Relaxed crystal structures

EuAl2Sb2O7 (R32), relaxed in r2SCAN:
{"group": "R32", "cell": {"a": 5.342, "c": 23.168}, "sites": [["Eu", "3a", 0, 0, 0], ["Al", "6c", 0, 0, 0.4257], ["Sb", "6c", 0, 0, 0.2209], ["O", "3b", 0, 0, 0.5], ["O", "18f", -0.0006, 0.6164, 0.0668]]}

Eu2ScSbO6 (C2/m), relaxed in r2SCAN:
{"group": "I2/m", "cell": {"a": 5.721, "b": 5.674, "c": 8.004, "beta": 90.14}, "sites": [["Sc", "2a", 0, 0, 0], ["Sb", "2c", 0.5, 0.5, 0], ["Eu", "4i", 0.5081, 0, 0.2494], ["O", "4i", 0.0729, 0, 0.2574], ["O", "8j", 0.258, 0.2556, -0.0398]]}

EuPd2Sb (Fm-3m), relaxed in r2SCAN:
{"group": "Fm-3m", "cell": {"a": 6.873}, "sites": [["Eu", "4a", 0, 0, 0], ["Sb", "4b", 0.5, 0.5, 0.5], ["Pd", "8c", 0.25, 0.25, 0.25]]}

EuSbO4 (C2/c), relaxed in r2SCAN:
{"group": "C2/c", "cell": {"a": 11.488, "b": 5.091, "c": 5.463, "beta": 108.31}, "sites": [["Sb", "4c", 0.25, 0.25, 0], ["Eu", "4e", 0, 0.2387, 0.25], ["O", "8f", 0.1692, 0.042, 0.665], ["O", "8f", 0.1001, 0.4174, 0.9759]]}

EuSb3O8 (C2), relaxed in r2SCAN:
{"group": "C2", "cell": {"a": 11.843, "b": 4.915, "c": 5.432, "beta": 105.21}, "sites": [["Eu", "2a", 0, 0.225, 0], ["Sb", "2b", 0, 0.7095, 0.5], ["Sb", "4c", 0.2511, 0.267, 0.7456], ["O", "4c", 0.0951, 0.4222, 0.7138], ["O", "4c", 0.0948, 0.608, 0.2194], ["O", "4c", 0.1869, 0.0804, 0.4143], ["O", "4c", 0.1827, 0.9829, 0.9324]]}

EuSb2TeO8 (C2), relaxed in r2SCAN:
{"group": "C2", "cell": {"a": 11.978, "b": 4.933, "c": 5.437, "beta": 104.74}, "sites": [["Eu", "2a", 0, 0.19, 0], ["Te", "2b", 0, 0.6852, 0.5], ["Sb", "4c", 0.254, 0.2615, 0.7451], ["O", "4c", 0.0949, 0.4195, 0.7065], ["O", "4c", 0.09, 0.6134, 0.2244], ["O", "4c", 0.1884, 0.0759, 0.4178], ["O", "4c", 0.1877, 0.9728, 0.929]]}

SbO2 (C2/c), no spin, relaxed in r2SCAN:
{"group": "C2/c", "cell": {"a": 12.126, "b": 4.864, "c": 5.406, "beta": 104.22}, "sites": [["Sb", "4c", 0.25, 0.25, 0], ["Sb", "4e", 0, 0.2876, 0.25], ["O", "8f", 0.1924, 0.0516, 0.6761], ["O", "8f", 0.0938, 0.4124, 0.9657]]}
